Relaxed surfaces of Hf3N4 (I4/mmm)

Miller indices refer to the conventional cell with roughly a = 4.5 Å, c = 9.0 Å. A slab's termination, or an adsorbate's site, needn't be the most stable one. Unless it was free, the lattice is the bulk crystal's, which may come from another functional.

A (100) slab (15 Hf and 20 N atoms), relaxed in r2SCAN:
35
Lattice="4.4382 0 0 0 8.98 0 0 0 23.8765" pbc="T T F"
N 2.219 0 7.146
Hf 2.219 2.416 7.495
Hf 2.219 6.564 7.495
Hf 0 0 7.612
N 0 2.12 7.626
N 2.219 4.49 7.552
N 0 6.86 7.626
N 0 0 9.688
Hf 0 2.281 9.694
N 2.219 2.372 9.665
N 2.219 6.608 9.665
Hf 0 6.699 9.694
N 0 4.49 9.799
Hf 2.219 4.49 9.795
Hf 0 0 11.938
N 2.219 0 11.938
N 0 2.105 11.938
Hf 2.219 2.185 11.938
N 2.219 4.49 11.938
Hf 2.219 6.795 11.938
N 0 6.875 11.938
N 0 4.49 14.077
Hf 2.219 4.49 14.081
N 0 0 14.188
Hf 0 2.281 14.182
N 2.219 2.372 14.212
N 2.219 6.608 14.212
Hf 0 6.699 14.182
Hf 0 0 16.264
N 0 2.12 16.251
N 2.219 4.49 16.324
N 0 6.86 16.251
Hf 2.219 2.416 16.382
Hf 2.219 6.564 16.382
N 2.219 0 16.73

A (001) slab (9 Hf and 12 N atoms), relaxed in r2SCAN with the first 7 atoms held:
21
Lattice="4.4382 0 0 0 4.4382 0 0 0 26.3483" pbc="T T F"
N 2.219 0 11.99
N 0 2.219 11.99
Hf 2.219 2.219 11.99
N 2.219 2.219 14.112
Hf 2.219 0 14.235
Hf 0 2.219 14.235
N 0 0 14.358
Hf 0 0 7.368
N 2.219 0 7.555
N 0 2.219 7.555
N 0 0 9.472
Hf 2.219 0 9.621
Hf 0 2.219 9.621
N 2.219 2.219 9.87
Hf 0 0 16.47
N 2.219 0 16.588
N 0 2.219 16.588
Hf 2.219 0 18.605
Hf 0 2.219 18.605
N 0 0 18.677
N 2.219 2.219 19.032

A (100) slab with O added as an adsorbate (24 Hf, 32 N and 1 O atoms), relaxed in RPBE with the first 28 atoms held:
57
Lattice="8.9721 0 0 0 9.0808 0 0 0 21.729" pbc="T T F"
N 0 4.54 5.83
N 4.486 4.54 5.83
N 0 0 6.247
N 4.486 0 6.247
Hf 0 2.063 6.234
Hf 4.486 2.063 6.234
Hf 0 7.018 6.234
Hf 4.486 7.018 6.234
Hf 2.243 4.54 6.311
Hf 6.729 4.54 6.311
N 2.243 2.39 6.377
N 6.729 2.39 6.377
N 2.243 6.69 6.377
N 6.729 6.69 6.377
N 0 2.115 8.387
N 4.486 2.115 8.387
Hf 2.243 2.199 8.431
Hf 6.729 2.199 8.431
N 2.243 4.54 8.421
N 6.729 4.54 8.421
Hf 2.243 6.882 8.431
Hf 6.729 6.882 8.431
N 0 6.966 8.387
N 4.486 6.966 8.387
N 2.243 0 8.607
N 6.729 0 8.607
Hf 0 0 8.656
Hf 4.486 0 8.656
Hf 2.196 4.542 10.547
Hf 6.767 4.539 10.543
N 4.476 4.531 10.633
N 0.004 4.566 10.628
N 0.005 0.03 10.838
Hf 0.001 2.291 10.816
Hf 4.465 2.37 10.809
N 6.71 2.433 10.831
N 6.747 6.648 10.837
Hf 4.483 6.705 10.787
Hf 0.014 6.775 10.83
N 4.516 9.057 10.802
N 2.233 2.437 10.859
N 2.256 6.651 10.851
N 8.861 2.194 12.833
N 4.543 6.902 12.844
N 4.427 2.112 12.874
N 8.954 6.96 12.879
Hf 4.648 9.05 12.889
Hf 8.858 0.026 13.005
Hf 6.735 2.514 12.987
N 6.72 4.537 12.979
Hf 6.743 6.547 12.987
Hf 2.294 6.598 13.034
Hf 2.246 2.551 13.05
N 2.208 4.538 13.071
N 6.76 0.026 13.41
N 2.475 8.713 13.623
O 1.629 0.704 14.222

A (100) slab with CO added as an adsorbate (1 C, 24 Hf, 32 N and 1 O atoms), relaxed in RPBE with the first 28 atoms held:
58
Lattice="8.9721 0 0 0 9.0808 0 0 0 21.729" pbc="T T F"
N 0 4.54 5.83
N 4.486 4.54 5.83
N 0 0 6.247
N 4.486 0 6.247
Hf 0 2.063 6.234
Hf 4.486 2.063 6.234
Hf 0 7.018 6.234
Hf 4.486 7.018 6.234
Hf 2.243 4.54 6.311
Hf 6.729 4.54 6.311
N 2.243 2.39 6.377
N 6.729 2.39 6.377
N 2.243 6.69 6.377
N 6.729 6.69 6.377
N 0 2.115 8.387
N 4.486 2.115 8.387
Hf 2.243 2.199 8.431
Hf 6.729 2.199 8.431
N 2.243 4.54 8.421
N 6.729 4.54 8.421
Hf 2.243 6.882 8.431
Hf 6.729 6.882 8.431
N 0 6.966 8.387
N 4.486 6.966 8.387
N 2.243 0 8.607
N 6.729 0 8.607
Hf 0 0 8.656
Hf 4.486 0 8.656
Hf 2.256 4.536 10.522
Hf 6.702 4.526 10.537
N 0.014 4.544 10.634
N 4.473 4.574 10.645
N 0.001 0.021 10.824
N 4.503 0.041 10.826
N 6.714 6.646 10.827
Hf -0.001 6.695 10.783
N 2.237 6.657 10.842
Hf 4.475 6.739 10.808
Hf 0.037 2.3 10.852
Hf 4.454 2.27 10.861
N 6.745 2.436 10.857
N 2.251 2.452 10.888
N 8.877 6.886 12.816
N 4.59 2.147 12.884
N 8.963 2.112 12.906
N 4.443 6.966 12.866
Hf 6.746 2.573 13.008
N 6.721 4.548 12.975
Hf 2.248 6.599 13.013
Hf 6.753 6.558 12.982
Hf 8.793 9.035 12.958
Hf 4.757 9.075 12.994
N 2.216 4.606 13.146
Hf 2.224 2.659 13.174
N 6.76 8.961 13.468
N 1.791 8.586 13.963
C 2.78 0.303 14.341
O 2.474 1.508 14.88
